Relaxed point defects in Sr6ScAlB6O18 (R-3)

Each is one defect in a periodic cell, named by the atoms that it adds and removes. Nearby atoms may have rearranged, and its site needn't be the most stable one. Unless it was free, the lattice is the bulk crystal's, which may come from another functional.

Sc in place of one O atom (Al4B24O71Sc5Sr24, charge -4, atomic moments summing to 0.5 μB), loosely relaxed in r2SCAN:
128
Lattice="-6.0199 -10.4267 0 6.0199 -10.4267 0 0 -6.9512 12.0021" pbc="T T T"
Sr 0.497 -16.998 0.198
Sr -3.033 -12.796 0.369
Sr 2.373 -11.855 0.402
O -1.155 -15.032 0.456
O 1.497 -14.319 0.5
O -0.434 -12.318 0.451
B 0.419 -8.917 0.837
B 1.489 -5.671 0.835
B -1.926 -6.402 0.858
O 4.57 -10.824 1.204
O -3.154 -6.842 1.248
O 1.707 -4.392 1.235
O 1.462 -9.687 1.256
O 0.673 -19.14 1.377
Al -0.09 -13.881 1.517
O -1.442 -18.055 1.748
O 4.566 -13.227 1.743
O -0.614 -8.586 1.713
O 1.674 -6.722 1.72
O -1.095 -5.733 1.748
O -2.962 -10.6 1.781
Sc -5.348 -10.812 1.915
B -0.418 -18.83 2.19
O -1.628 -13.505 2.445
B 4.264 -11.96 2.357
O 0.387 -15.48 2.51
O 1.014 -12.755 2.501
Sr 2.935 -14.806 2.714
Sr -2.353 -15.85 2.81
Sr -0.685 -10.912 2.809
B -3.43 -11.586 2.877
Sc 0.021 -7.027 3.001
Sr 3.096 -9.573 3.194
Sr 0.617 -3.259 3.228
Sr -3.6 -8.364 3.267
O 5.316 -11.586 3.395
O -0.368 -19.318 3.492
B -2.361 -12.95 3.587
B 0.472 -15.854 3.834
B 1.507 -12.463 3.766
O -4.277 -10.676 3.769
O 1.494 -16.658 4.273
O -3.193 -13.912 4.3
O 1.479 -11.19 4.302
O 1.142 -8.278 4.277
O -1.649 -7.217 4.319
O 0.566 -5.474 4.293
Al 0.097 -20.862 4.645
O -0.557 -15.518 4.702
O 4.556 -14.664 4.696
O 1.677 -13.561 4.656
O -1.179 -12.565 4.704
O -2.865 -17.485 4.756
O -1.659 -9.557 4.767
B 1.938 -7.536 5.146
B -0.465 -5.063 5.129
B -1.465 -8.282 5.192
O -1.532 -20.469 5.497
O 0.416 -22.403 5.646
Sr 3.681 -12.469 5.603
O 1.078 -19.639 5.654
Sr -0.573 -17.738 5.77
Sc -0.111 -13.783 5.828
Sr -3.045 -11.482 5.799
Sr -3.674 -15.319 6.239
Sr 0.539 -10.006 6.246
Sr 3.067 -16.304 6.285
O -1.185 -8.029 6.513
O 1.529 -7.38 6.457
O -0.385 -5.372 6.463
B -1.916 -20.3 6.818
B 0.446 -22.789 6.959
B 1.448 -19.431 6.957
O 1.021 -15.201 7.247
O 2.888 -10.333 7.219
O -1.705 -14.144 7.281
O 0.559 -12.294 7.295
O 1.669 -18.151 7.38
O -4.58 -13.183 7.406
Al -0.02 -6.919 7.507
O 3.047 -13.982 7.644
O -1.11 -19.56 7.68
O -1.68 -16.507 7.697
O -0.617 -22.43 7.785
O 1.676 -20.514 7.796
O -1.455 -11.096 7.78
B -1.469 -15.22 8.124
B 1.83 -14.466 8.083
B -0.451 -11.941 8.174
O 4.462 -16.828 8.483
O -4.865 -16.197 8.464
O 0.443 -8.507 8.459
Sr -3.077 -18.392 8.729
Sr 5.351 -14.354 8.718
Sr 3.671 -19.304 8.856
Sc -0.011 -20.826 9.04
Sr 2.423 -11.91 9.187
Sr 0.588 -16.901 9.304
Sr -2.934 -12.838 9.3
O 1.501 -14.334 9.427
O -1.184 -14.988 9.457
O -0.384 -12.346 9.495
B 0.536 -9.11 9.704
B -4.544 -15.986 9.792
B 4.204 -16.841 9.928
O 1.658 -9.771 10.089
O 1.06 -22.142 10.316
O -1.659 -21.077 10.293
O 0.55 -19.228 10.28
O 2.822 -17.073 10.301
O -4.301 -14.725 10.265
Al -0.021 -13.92 10.487
O -0.542 -9.023 10.535
O -4.366 -17.096 10.593
O -1.759 -23.422 10.679
O -1.482 -18.039 10.702
O 4.909 -15.743 10.658
O 3.099 -20.984 10.771
B -1.496 -22.163 11.142
B -0.492 -18.879 11.143
B 1.878 -21.419 11.19
Sc 5.679 -17.539 11.423
O 0.32 -15.481 11.516
O -1.55 -13.466 11.532
O 1.167 -12.877 11.519
Sr 2.911 -14.948 11.706
Sr -2.479 -15.996 11.828
Sr -0.568 -10.954 11.825

Sc in place of one Sr atom (Al4B24O72Sc5Sr23, charge +1), loosely relaxed in r2SCAN:
128
Lattice="-6.0199 -10.4267 0 6.0199 -10.4267 0 0 -6.9512 12.0021" pbc="T T T"
Sc -0.017 -20.811 0.012
Sr 0.615 -16.911 0.229
Sr -2.943 -12.857 0.231
Sr 2.363 -11.869 0.242
O -1.125 -15.037 0.422
O 1.567 -14.331 0.444
O -0.391 -12.346 0.481
B -1.868 -6.367 0.849
B 0.478 -8.902 0.855
B 1.544 -5.461 0.888
O 1.554 -4.14 1.179
O 0.44 -19.145 1.307
O -4.953 -11.672 1.287
O 4.33 -10.684 1.298
O 1.508 -9.681 1.299
O -3.078 -6.841 1.273
Al 0.004 -13.947 1.455
O 4.376 -13.051 1.707
O -2.904 -10.51 1.725
O -0.539 -8.518 1.723
O -1.04 -5.649 1.715
O 1.922 -6.392 1.887
O -1.471 -17.82 1.993
B 4.567 -11.769 2.142
B -4.113 -10.995 2.153
B -0.486 -18.767 2.261
O 0.477 -15.497 2.447
O -1.552 -13.624 2.456
O 1.13 -12.804 2.517
Sr 2.947 -14.929 2.729
Sr -0.609 -10.874 2.745
Sc -2.392 -16.122 3.018
Sc 0.004 -6.923 3.005
Sr -3.649 -8.387 3.244
Sr 0.552 -3.089 3.227
Sr 3.078 -9.493 3.284
O -0.393 -19.278 3.53
O 4.859 -11.527 3.474
O -4.46 -10.888 3.488
B 0.442 -15.919 3.75
B -1.951 -13.571 3.764
B 1.416 -12.571 3.844
O -3.087 -14.304 4.075
O 1.441 -16.679 4.289
O 1.598 -11.288 4.296
O 1.122 -8.242 4.261
O -1.651 -7.251 4.271
O 0.542 -5.379 4.31
Al 0.007 -20.863 4.51
O -0.709 -15.629 4.497
O -2.944 -17.328 4.613
O 4.529 -14.623 4.734
O 1.606 -13.65 4.701
O -1.291 -12.771 4.679
O -1.621 -9.605 4.728
B -1.437 -8.314 5.148
B 1.89 -7.47 5.103
B -0.478 -5.006 5.171
O 0.396 -22.427 5.506
O -1.549 -20.415 5.526
O 1.177 -19.753 5.529
Sr -0.542 -17.807 5.772
Sr 3.63 -12.472 5.756
Sr -3.073 -11.398 5.779
Sc -0.041 -13.934 5.985
Sr 3.07 -16.347 6.257
Sr -3.703 -15.343 6.319
Sr 0.596 -9.98 6.287
O 1.581 -7.372 6.437
O -1.144 -8.048 6.471
O -0.393 -5.375 6.499
B 0.46 -22.797 6.837
B -1.905 -20.281 6.856
B 1.466 -19.491 6.857
O 0.557 -12.349 7.231
O 1.651 -18.204 7.281
O 1.044 -15.213 7.279
O -1.675 -14.21 7.288
O -4.533 -13.165 7.268
O 2.901 -10.319 7.288
Al -0.004 -6.936 7.513
O -0.58 -22.446 7.69
O 1.69 -20.557 7.719
O -1.079 -19.554 7.706
O -1.652 -16.558 7.729
O 3.093 -14.033 7.696
O -1.441 -11.143 7.736
B 1.884 -14.492 8.139
B -0.432 -11.972 8.143
B -1.449 -15.276 8.161
O 4.478 -16.914 8.538
O -4.851 -16.273 8.53
O 0.388 -8.485 8.517
Sr -0.588 -24.743 8.744
Sr 3.67 -19.388 8.758
Sr -3.07 -18.417 8.766
Sc 0.007 -20.854 8.998
Sr 0.589 -16.965 9.277
Sr -2.911 -12.858 9.255
Sr 2.37 -11.882 9.251
O -1.147 -15.009 9.482
O 1.546 -14.363 9.474
O -0.312 -12.34 9.472
B 0.458 -8.868 9.848
B 4.105 -16.776 9.863
B -4.553 -16.005 9.855
O 1.101 -22.149 10.269
O -1.675 -21.136 10.262
O 0.587 -19.272 10.297
O 2.9 -17.259 10.289
O -4.341 -14.719 10.266
O 1.46 -9.699 10.267
Al 0.032 -13.907 10.513
O -1.67 -23.499 10.677
O 3.14 -20.954 10.69
O -1.454 -18.09 10.724
O -4.355 -17.064 10.737
O 4.917 -16.039 10.726
O -0.572 -8.501 10.711
B -1.453 -22.219 11.116
B 1.927 -21.416 11.12
B -0.45 -18.915 11.155
O 0.401 -15.481 11.531
O -1.497 -13.435 11.526
O 1.236 -12.866 11.618
Sr -2.332 -15.917 11.73
Sr -0.563 -10.837 11.709
Sr 2.957 -14.875 11.79

Al in place of one O atom (Al5B24O71Sc4Sr24, charge +1), loosely relaxed in r2SCAN:
128
Lattice="-6.0199 -10.4267 0 6.0199 -10.4267 0 0 -6.9512 12.0021" pbc="T T T"
Sr -2.97 -12.922 0.283
Sr 2.36 -11.883 0.267
O -0.884 -15.326 0.47
O 1.613 -14.408 0.49
O -0.412 -12.475 0.472
B 0.433 -8.892 0.866
B -1.87 -6.382 0.86
B 1.4 -5.618 0.863
O 0.765 -19.379 1.142
O 4.321 -10.661 1.241
O -4.954 -11.77 1.295
O 1.445 -9.708 1.289
O -3.037 -6.92 1.328
O 1.56 -4.328 1.312
Al 0.024 -13.959 1.512
O 4.32 -13.009 1.75
O -2.881 -10.632 1.719
O -0.625 -8.573 1.721
O 1.502 -6.699 1.729
O -1.091 -5.623 1.72
Al -1.003 -16.75 1.794
B -0.013 -18.67 2.027
B 4.524 -11.708 2.132
B -4.124 -11.026 2.135
O -1.576 -13.584 2.521
O 1.144 -12.856 2.523
O 0.308 -15.546 2.558
Sr -0.549 -10.865 2.732
Sr 2.934 -14.946 2.773
Sc -0.09 -7.002 3.012
Sr 3.129 -9.314 3.237
O -0.305 -19.171 3.298
Sr -3.185 -15.695 3.281
Sr -3.594 -8.419 3.278
Sr 0.441 -2.945 3.294
O 4.824 -11.423 3.454
O -4.508 -10.831 3.452
B -1.907 -13.272 3.829
B 1.454 -12.565 3.843
B 0.405 -15.843 3.938
O 1.68 -11.274 4.234
O 1.44 -16.617 4.346
O -3.173 -13.537 4.315
O 1.06 -8.254 4.292
O -1.708 -7.216 4.341
O 0.583 -5.347 4.302
Al -0.003 -20.776 4.456
O 4.566 -14.595 4.731
O 1.666 -13.627 4.718
O -1.031 -12.578 4.66
O -1.661 -9.585 4.688
O -0.631 -15.463 4.763
O -2.931 -17.541 4.858
B -1.488 -8.318 5.171
B 1.859 -7.585 5.213
B -0.464 -5.006 5.163
O 0.328 -22.357 5.512
O -1.531 -20.286 5.473
O 1.152 -19.7 5.497
Sr 3.625 -12.411 5.736
Sr -3.1 -11.432 5.707
Sr -0.59 -17.757 5.778
Sc -0.008 -13.883 6.014
Sr 0.554 -10.04 6.226
Sr 3.055 -16.341 6.285
Sr -3.728 -15.384 6.462
O -1.22 -8.103 6.501
O 1.462 -7.477 6.52
O -0.411 -5.426 6.475
B 0.414 -22.773 6.828
B -1.89 -20.239 6.813
B 1.439 -19.484 6.837
O -4.598 -13.177 7.243
O 2.925 -10.312 7.23
O 1.634 -18.213 7.298
O 1.048 -15.206 7.31
O -1.679 -14.195 7.299
O 0.624 -12.308 7.297
Al -0.06 -7.02 7.512
O -0.615 -22.448 7.713
O 1.655 -20.579 7.677
O -1.071 -19.565 7.716
O 3.101 -14.035 7.705
O -1.441 -11.164 7.698
O -1.713 -16.545 7.768
B -1.453 -15.262 8.174
B 1.891 -14.493 8.157
B -0.414 -11.95 8.151
O 4.445 -16.953 8.529
O -4.919 -16.344 8.49
O 0.339 -8.586 8.52
Sr -0.611 -24.803 8.681
Sr 3.642 -19.416 8.743
Sr -3.104 -18.48 8.733
Sc 0.012 -20.877 8.991
Sr -2.875 -12.811 9.161
Sr 0.555 -16.992 9.272
Sr 2.401 -11.897 9.266
O -1.117 -15.008 9.482
O 1.557 -14.359 9.492
O -0.356 -12.327 9.479
B -4.499 -16.104 9.774
B 0.44 -8.948 9.846
B 4.101 -16.809 9.861
O -4.128 -14.828 10.093
O 1.155 -22.153 10.257
O 0.597 -19.312 10.303
O 2.887 -17.263 10.301
O 1.475 -9.739 10.274
O -1.602 -21.249 10.406
Al 0.002 -13.896 10.498
O -1.596 -23.632 10.678
O 3.148 -20.931 10.718
O -1.467 -18.184 10.734
O -4.33 -17.149 10.663
O 4.942 -16.091 10.706
O -0.587 -8.588 10.713
B -1.339 -22.387 11.145
B 1.954 -21.425 11.148
B -0.458 -19.004 11.155
O 0.357 -15.462 11.541
O -1.551 -13.433 11.522
O 1.185 -12.807 11.521
Sr -2.318 -16.016 11.724
Sr 2.877 -14.951 11.698
Sr -0.579 -10.847 11.774
Sr 1.054 -24.051 11.929
Sc 0 -6.998 11.97

Al in place of one O atom (Al5B24O71Sc4Sr24, charge +3), loosely relaxed in r2SCAN:
128
Lattice="-6.0199 -10.4267 0 6.0199 -10.4267 0 0 -6.9512 12.0021" pbc="T T T"
Sr 2.384 -11.777 0.219
Sr 0.633 -16.87 0.273
Sr -2.524 -12.85 0.306
O -1.072 -14.95 0.459
O 1.67 -14.368 0.462
O -0.163 -12.288 0.469
Al 0.659 -2.248 0.537
B 1.302 -5.324 0.791
B 0.445 -8.868 0.858
B -1.947 -6.465 0.891
O 1.286 -3.924 1.06
O 0.578 -19.136 1.338
O 4.431 -10.649 1.304
O 1.498 -9.623 1.299
O -3.132 -6.942 1.34
Al 0.151 -13.899 1.521
O -0.898 -2.502 1.55
O -2.956 -10.681 1.633
O -1.518 -18.08 1.74
O -0.581 -8.517 1.73
O -1.131 -5.664 1.688
O 1.645 -6.232 1.758
B -4.18 -11.154 1.979
B 4.762 -11.694 2.129
B -0.492 -18.847 2.201
O 0.444 -15.468 2.532
O -1.406 -13.425 2.514
O 1.339 -12.817 2.514
Sr -2.262 -15.943 2.812
Sr -0.486 -10.816 2.789
Sr 2.958 -15.055 2.861
Sc 0.01 -6.923 3.035
O -4.675 -10.987 3.248
Sr 3.076 -9.43 3.307
Sr -3.648 -8.476 3.271
O -0.432 -19.297 3.494
O 4.736 -11.577 3.483
Sr 0.587 -3.112 3.536
B -1.825 -13.316 3.832
B 0.488 -15.864 3.863
B 1.514 -12.571 3.868
O -3.043 -13.814 4.216
O 1.496 -16.684 4.281
O 1.637 -11.284 4.313
O 1.071 -8.257 4.289
O -1.65 -7.231 4.325
O 0.584 -5.404 4.369
Al -0.056 -20.864 4.492
O -0.555 -15.515 4.713
O 1.686 -13.649 4.729
O -1.038 -12.597 4.719
O -1.664 -9.594 4.717
O -2.924 -17.505 4.764
O 4.573 -14.637 4.775
B -1.436 -8.32 5.172
B 1.891 -7.569 5.187
B -0.462 -5.057 5.221
O 1.185 -19.804 5.438
O 0.382 -22.394 5.488
O -1.57 -20.424 5.542
Sr -0.573 -17.819 5.743
Sr -3.05 -11.5 5.728
Sr 3.62 -12.457 5.801
Sc 0.013 -13.924 6.016
Sr 3.069 -16.354 6.293
Sr -3.63 -15.411 6.26
Sr 0.572 -10.051 6.28
O -1.122 -8.109 6.511
O 1.529 -7.493 6.529
O -0.406 -5.434 6.536
B 0.446 -22.79 6.814
B 1.462 -19.548 6.772
B -1.921 -20.268 6.869
O 1.663 -18.267 7.213
O -4.585 -13.222 7.208
O 1.087 -15.211 7.322
O -1.676 -14.205 7.286
O 0.586 -12.34 7.325
O 2.894 -10.298 7.339
Al 0.004 -6.975 7.53
O 1.664 -20.62 7.638
O -0.576 -22.429 7.684
O -1.081 -19.531 7.703
O -1.669 -16.565 7.702
O -1.472 -11.161 7.691
O 3.107 -13.996 7.771
B -1.472 -15.285 8.142
B -0.488 -11.997 8.136
B 1.893 -14.468 8.182
O 4.477 -16.965 8.537
O -4.835 -16.289 8.517
Sr -0.585 -24.709 8.717
Sr 3.608 -19.397 8.652
Sr -3.052 -18.401 8.759
O 0.366 -8.537 8.786
Sc 0.001 -20.836 8.951
Sr -3.032 -12.917 9.145
Sr 0.558 -16.964 9.201
Sr 2.37 -11.87 9.289
O -1.197 -15.058 9.478
O 1.513 -14.32 9.506
O -0.487 -12.401 9.463
B 4.022 -16.747 9.808
B -4.575 -15.998 9.832
B 0.492 -8.782 10.108
O 0.666 -19.257 10.236
O 1.04 -22.149 10.29
O -1.646 -21.098 10.278
O 2.854 -17.256 10.257
O -4.419 -14.721 10.277
Al -0.052 -13.951 10.469
O 3.028 -20.867 10.572
O -1.671 -23.446 10.735
O -1.374 -18.104 10.749
O -4.426 -17.058 10.738
O 4.797 -15.928 10.654
O 1.486 -9.546 10.721
B -1.408 -22.172 11.135
B 1.877 -21.395 11.093
B -0.314 -18.883 11.128
O -0.472 -8.484 11.111
O 0.368 -15.438 11.537
O -1.62 -13.531 11.537
O 1.064 -12.689 11.505
Sr -0.999 -11.185 11.544
Sr -2.354 -15.971 11.731
Sr 2.854 -14.762 11.78
Sc -0.106 -27.365 11.946

Al in place of one O atom (Al5B24O71Sc4Sr24, charge +5), loosely relaxed in r2SCAN:
128
Lattice="-6.0199 -10.4267 0 6.0199 -10.4267 0 0 -6.9512 12.0021" pbc="T T T"
Sr -2.957 -12.798 0.176
Sr 2.396 -11.801 0.206
Sr 1.126 -17.211 0.284
O -1.065 -14.586 0.349
O -0.253 -12.023 0.499
O 1.484 -14.364 0.673
B 1.823 -5.466 0.678
Al -1.553 -16.16 0.919
B 0.603 -8.856 0.869
B -1.767 -6.434 0.925
O 0.423 -19.33 1.17
O -4.922 -11.749 1.25
O 2.864 -6.324 1.229
O 1.711 -9.553 1.269
O 1.647 -4.285 1.299
O -2.866 -7.08 1.413
Al -0.021 -13.537 1.451
O 4.672 -10.418 1.531
O 4.266 -12.817 1.57
O -2.898 -10.549 1.742
O -0.369 -8.458 1.772
O -1.033 -5.607 1.782
B -0.445 -19.805 2.08
B -4.109 -11.038 2.143
B 4.595 -11.704 2.238
O -0.566 -16.388 2.315
O -1.521 -13.466 2.515
O 1.13 -12.8 2.613
Sr 2.95 -14.834 2.828
Sr -0.583 -10.728 2.845
Sc -0.279 -6.963 3.185
Sr -3.772 -8.457 3.3
Sr 0.565 -3.008 3.271
O -0.518 -19.466 3.373
Sr -2.932 -15.778 3.437
O -4.559 -10.896 3.441
Sr 2.973 -9.466 3.478
B 0.08 -16.135 3.575
O 4.807 -11.635 3.569
O 1.33 -16.585 3.781
B -1.863 -13.234 3.842
B 1.411 -12.537 3.947
O -3.114 -13.58 4.307
O 0.976 -8.2 4.312
O 0.674 -5.374 4.319
O 1.587 -11.249 4.355
O -1.834 -7.242 4.383
Al -0.032 -20.924 4.582
O -0.676 -15.539 4.571
O 4.629 -14.628 4.685
O -0.998 -12.572 4.691
O -1.752 -9.599 4.743
O 1.694 -13.617 4.77
O -2.922 -17.697 4.85
B -1.571 -8.347 5.229
B 1.822 -7.587 5.237
B -0.393 -4.988 5.174
O 0.413 -22.458 5.541
O -1.57 -20.462 5.538
O 1.085 -19.724 5.472
Sr -0.616 -17.799 5.796
Sr 3.647 -12.487 5.833
Sr -3.07 -11.497 5.778
Sc -0.001 -13.946 5.985
Sr 3.093 -16.306 6.283
Sr 0.483 -10.064 6.32
Sr -3.741 -15.35 6.528
O -1.226 -8.092 6.52
O 1.457 -7.426 6.536
O -0.364 -5.381 6.489
B -1.969 -20.269 6.837
B 1.447 -19.482 6.783
B 0.459 -22.814 6.873
O 1.646 -18.2 7.206
O 1.089 -15.216 7.275
O -1.666 -14.179 7.302
O 0.573 -12.372 7.303
O 2.846 -10.286 7.282
O -4.559 -13.185 7.36
Al -0.054 -6.993 7.521
O 1.658 -20.562 7.644
O -0.581 -22.45 7.71
O -1.137 -19.508 7.673
O -1.688 -16.529 7.733
O 3.143 -14.054 7.776
O -1.467 -11.186 7.756
B 1.904 -14.498 8.149
B -1.452 -15.249 8.168
B -0.451 -12.007 8.169
O 4.45 -16.946 8.48
O 0.33 -8.57 8.526
O -4.895 -16.303 8.553
Sr 3.609 -19.447 8.723
Sr -3.14 -18.431 8.704
Sr -0.548 -24.765 8.768
Sc -0.049 -20.758 8.851
Sr 0.559 -16.983 9.165
Sr 2.303 -11.836 9.207
Sr -2.897 -12.834 9.259
O -1.143 -15.015 9.492
O 1.528 -14.366 9.474
O -0.364 -12.347 9.512
B 4.125 -16.865 9.803
B -4.484 -16.037 9.832
B 0.396 -8.986 9.826
O -1.591 -21.416 10.057
O 2.902 -17.31 10.24
O -4.219 -14.759 10.229
O 0.606 -19.287 10.296
O 1.428 -9.743 10.302
Al 0.004 -13.916 10.492
O 0.673 -22.091 10.565
O -1.489 -18.177 10.634
O 2.89 -21.149 10.738
O -4.25 -17.103 10.705
O 4.963 -16.179 10.679
O -0.661 -8.64 10.691
B -0.826 -22.119 10.977
B -0.407 -18.831 11.117
O -1.174 -23.585 11.253
B 1.711 -21.44 11.312
O 0.405 -15.519 11.529
Sr 2.874 -15.064 11.457
O -1.472 -13.448 11.583
O 1.222 -12.855 11.554
Sr -2.179 -16.014 11.741
Sr -0.579 -10.919 11.784
Sc 0.122 -7.083 11.807

Al in place of one O atom (Al5B24O71Sc4Sr24, charge -1), loosely relaxed in r2SCAN:
128
Lattice="-6.0199 -10.4267 0 6.0199 -10.4267 0 0 -6.9512 12.0021" pbc="T T T"
Sc 5.958 -10.489 0.011
Sr 2.323 -11.891 0.218
Sr 0.715 -16.868 0.254
Sr -2.957 -12.868 0.289
O 1.551 -14.327 0.424
O -1.137 -14.994 0.484
O -0.372 -12.342 0.467
B 0.431 -8.898 0.838
B 1.418 -5.599 0.824
B -1.891 -6.385 0.855
O -4.997 -11.852 1.25
O 4.277 -10.848 1.276
O 1.439 -9.72 1.257
O -3.09 -6.86 1.311
O 1.606 -4.314 1.259
O -4.761 -9.491 1.392
Al 0.01 -13.884 1.516
O 4.359 -13.182 1.719
O -2.819 -10.801 1.704
O -0.597 -8.546 1.713
O 1.605 -6.667 1.686
O -1.062 -5.667 1.705
B 0.214 -19.174 1.904
B -4.198 -10.895 2.027
B 4.513 -11.898 2.145
Al -1.041 -17.835 2.4
O 0.537 -15.302 2.538
O 1.189 -12.713 2.51
O -1.532 -13.456 2.571
Sr -0.605 -10.852 2.722
Sr 2.965 -14.946 2.789
Sr -2.786 -15.679 2.987
Sc 0.001 -6.966 2.989
O -0.375 -19.541 3.23
Sr 3.068 -9.566 3.228
Sr 0.575 -2.966 3.241
O -4.492 -10.921 3.449
Sr -3.652 -8.307 3.367
O 4.784 -11.64 3.486
B 0.405 -15.846 3.8
B 1.463 -12.509 3.85
B -1.871 -13.247 3.89
O 1.448 -16.594 4.347
O 1.635 -11.236 4.322
O 1.128 -8.235 4.284
O -1.637 -7.188 4.313
O 0.642 -5.324 4.27
Al 0.001 -20.889 4.444
O -3.102 -13.648 4.369
O -0.604 -15.393 4.685
O 4.592 -14.608 4.726
O 1.692 -13.58 4.708
O -1.036 -12.519 4.727
O -1.663 -9.551 4.706
O -2.932 -17.385 4.85
B -0.411 -4.993 5.135
B -1.451 -8.281 5.159
B 1.9 -7.521 5.195
O 0.355 -22.403 5.534
O -1.545 -20.362 5.466
O 1.114 -19.711 5.484
Sr -0.58 -17.7 5.725
Sr 3.654 -12.44 5.749
Sr -3.111 -11.418 5.712
Sc 0.014 -13.888 5.976
Sr 0.554 -10.006 6.249
Sr 3.082 -16.308 6.256
Sr -3.691 -15.342 6.354
O -1.183 -8.053 6.487
O 1.497 -7.445 6.514
O -0.347 -5.391 6.458
B -1.907 -20.239 6.799
B 1.415 -19.469 6.814
B 0.427 -22.783 6.86
O 2.911 -10.299 7.243
O 1.634 -18.191 7.253
O 1.069 -15.197 7.288
O -1.666 -14.174 7.293
O -4.581 -13.162 7.303
O 0.603 -12.293 7.304
Al -0.022 -6.952 7.506
O -0.618 -22.441 7.716
O 1.63 -20.548 7.671
O -1.087 -19.531 7.672
O -1.68 -16.532 7.726
O 3.11 -14.023 7.73
O -1.465 -11.144 7.708
B -0.45 -11.954 8.148
B -1.462 -15.248 8.153
B 1.89 -14.483 8.155
O 4.441 -16.916 8.484
O -4.89 -16.248 8.52
O 0.351 -8.512 8.518
Sr 3.631 -19.401 8.713
Sr -3.106 -18.432 8.747
Sr -0.582 -24.737 8.782
Sc -0.026 -20.841 8.982
Sr 0.538 -16.963 9.249
Sr -2.923 -12.87 9.254
Sr 2.352 -11.877 9.266
O -1.175 -15.008 9.479
O 1.525 -14.355 9.478
O -0.4 -12.344 9.473
B 4.077 -16.798 9.814
B 0.418 -8.905 9.84
B -4.583 -16.046 9.856
O 1.088 -22.138 10.24
O 2.865 -17.274 10.238
O -1.672 -21.144 10.288
O 0.564 -19.266 10.269
O -4.371 -14.77 10.317
O 1.432 -9.723 10.258
Al -0.027 -13.907 10.5
O -1.663 -23.493 10.743
O 3.122 -20.957 10.665
O -1.477 -18.104 10.712
O -4.383 -17.147 10.666
O 4.902 -16.096 10.67
O -0.635 -8.566 10.682
B 1.909 -21.409 11.102
B -0.469 -18.92 11.145
B -1.454 -22.208 11.172
O 0.36 -15.463 11.518
O -1.563 -13.455 11.521
O 1.148 -12.795 11.497
Sr 2.916 -14.943 11.729
Sr -2.451 -16 11.838
Sr -0.575 -10.831 11.75

Al in place of one O atom (Al5B24O71Sc4Sr24, charge -3), loosely relaxed in r2SCAN:
128
Lattice="-6.0199 -10.4267 0 6.0199 -10.4267 0 0 -6.9512 12.0021" pbc="T T T"
Sr 0.55 -16.976 0.268
Sr 2.408 -11.89 0.339
Sr -2.881 -12.93 0.352
O -1.118 -15.037 0.461
O 1.555 -14.368 0.489
O -0.325 -12.349 0.484
B 0.389 -8.917 0.849
B -1.935 -6.42 0.838
B 1.45 -5.635 0.851
O 4.155 -10.538 1.245
O 0.6 -19.28 1.327
O 1.387 -9.731 1.298
O -3.148 -6.879 1.274
O 1.642 -4.352 1.266
Al 0.002 -13.912 1.542
O 4.405 -12.976 1.64
O -1.411 -18.033 1.734
Al -4.699 -11.168 1.68
O -0.628 -8.524 1.708
O 1.674 -6.693 1.728
O -1.109 -5.687 1.692
B 4.922 -11.609 1.967
O -2.718 -10.559 1.977
B -0.434 -18.881 2.177
O 0.446 -15.49 2.522
O -1.498 -13.527 2.5
O 1.194 -12.804 2.548
Sr 2.976 -14.847 2.682
Sr -2.358 -15.834 2.815
B -3.196 -11.647 2.906
Sr -0.505 -10.846 2.863
Sc -0.009 -6.976 2.983
Sr 3.119 -9.486 3.243
Sr -3.64 -8.443 3.284
Sr 0.588 -3.052 3.291
O -0.364 -19.241 3.511
O 4.842 -11.425 3.466
O -4.466 -10.825 3.553
B -2.215 -12.959 3.653
B 0.495 -15.886 3.844
B 1.465 -12.572 3.882
O 1.505 -16.7 4.277
O -3.131 -13.882 4.335
O 1.671 -11.294 4.339
O 1.079 -8.291 4.277
O -1.666 -7.234 4.298
O 0.537 -5.387 4.257
Al -0.013 -20.852 4.514
O -2.915 -17.506 4.72
O -0.546 -15.558 4.703
O 4.519 -14.613 4.676
O 1.677 -13.654 4.725
O -1.08 -12.569 4.741
O -1.675 -9.576 4.774
B 1.895 -7.554 5.135
B -0.502 -5.017 5.102
B -1.47 -8.293 5.175
O 0.326 -22.418 5.555
O -1.558 -20.37 5.562
O 1.117 -19.723 5.576
Sr -0.586 -17.801 5.749
Sr 3.654 -12.422 5.702
Sr -3.071 -11.492 5.75
Sc -0.119 -13.861 5.899
Sr 3.028 -16.305 6.234
Sr -3.697 -15.329 6.218
Sr 0.536 -10.024 6.277
O -0.453 -5.384 6.425
O -1.182 -8.04 6.497
O 1.509 -7.397 6.452
B 0.418 -22.774 6.879
B -1.929 -20.257 6.884
B 1.439 -19.484 6.888
O 1.652 -18.202 7.319
O 1.029 -15.225 7.288
O -1.724 -14.188 7.293
O -4.591 -13.153 7.315
O 0.567 -12.321 7.313
O 2.88 -10.307 7.305
Al -0.031 -6.913 7.469
O -0.622 -22.412 7.737
O 1.653 -20.558 7.749
O -1.697 -16.549 7.706
O 3.057 -14.002 7.7
O -1.108 -19.539 7.753
O -1.458 -11.122 7.762
B -1.494 -15.265 8.142
B 1.842 -14.491 8.13
B -0.459 -11.968 8.175
O -4.93 -16.132 8.389
O 4.415 -16.913 8.467
O 0.384 -8.463 8.496
Sr -0.642 -24.714 8.721
Sr 3.633 -19.376 8.766
Sr -3.116 -18.398 8.781
Sc -0.015 -20.84 9.031
Sr 0.545 -16.941 9.275
Sr -2.947 -12.869 9.275
Sr 2.335 -11.914 9.278
O -1.199 -15.031 9.469
O 1.505 -14.374 9.471
O -0.407 -12.37 9.496
B -4.597 -15.928 9.719
B 4.05 -16.719 9.786
B 0.427 -8.911 9.807
O -4.446 -14.652 10.208
O 1.42 -9.757 10.212
O 1.062 -22.145 10.304
O -1.679 -21.156 10.288
O 0.587 -19.256 10.284
O 2.876 -17.246 10.258
O -4.362 -17.018 10.489
Al -0.04 -13.942 10.513
O 4.855 -15.925 10.579
O -0.641 -8.59 10.635
O -1.718 -23.502 10.728
O 3.117 -20.993 10.721
O -1.457 -18.105 10.754
B -1.467 -22.228 11.153
B 1.904 -21.44 11.163
B -0.43 -18.909 11.175
O 0.349 -15.498 11.521
O -1.582 -13.505 11.516
O 1.135 -12.847 11.534
Sr 2.931 -15.013 11.826
Sr -0.553 -10.807 11.789
Sc 5.849 -17.383 11.908
Sr -2.549 -16.084 11.872
